Relaxed point defects in Hf6In2N (P-3m1)

Each is one defect in a periodic cell, named by the atoms that it adds and removes. Nearby atoms may have rearranged, and its site needn't be the most stable one. Unless it was free, the lattice is the bulk crystal's, which may come from another functional.

One N vacancy (Hf36In12N5), relaxed in r2SCAN:
53
Lattice="0 0 10.2643 9.4284 5.4435 0 -9.4284 5.4435 0" pbc="T T T"
N -3.143 5.443 0
N 3.143 5.443 0
In -3.158 1.823 1.27
Hf 0 1.8 1.278
In 3.158 1.823 1.27
Hf -7.87 4.544 1.278
Hf -4.719 4.55 1.317
Hf -1.581 4.525 1.317
Hf 1.581 4.525 1.317
Hf 4.719 4.55 1.317
Hf 7.87 4.544 1.278
In 0 7.24 1.27
Hf -3.129 7.255 1.317
Hf 3.129 7.255 1.317
Hf -1.571 0.907 3.822
Hf 1.571 0.907 3.822
Hf -3.149 3.631 3.823
Hf 3.149 3.631 3.823
Hf -1.571 6.345 3.823
Hf 1.571 6.345 3.823
Hf -4.709 6.355 3.823
Hf 4.709 6.355 3.823
Hf 0 9.072 3.822
In -6.286 3.629 3.868
In 0 3.629 3.868
In 6.286 3.629 3.868
N 0 0 5.132
N -3.143 5.443 5.132
N 3.143 5.443 5.132
In -3.142 1.814 6.396
Hf 0 1.815 6.442
In 3.142 1.814 6.396
Hf -7.857 4.536 6.442
Hf -4.709 4.532 6.441
Hf -1.571 4.542 6.441
Hf 1.571 4.542 6.441
Hf 4.709 4.532 6.441
Hf 7.857 4.536 6.442
Hf -3.149 7.256 6.441
In 0 7.258 6.396
Hf 3.149 7.256 6.441
Hf -3.129 3.632 8.948
Hf 3.129 3.632 8.948
Hf -4.719 6.337 8.948
Hf 4.719 6.337 8.948
Hf -1.581 6.361 8.948
Hf 1.581 6.361 8.948
Hf -1.559 0.9 8.987
Hf 1.559 0.9 8.987
In -6.27 3.62 8.994
In 0 3.647 8.994
In 6.27 3.62 8.994
Hf 0 9.087 8.987
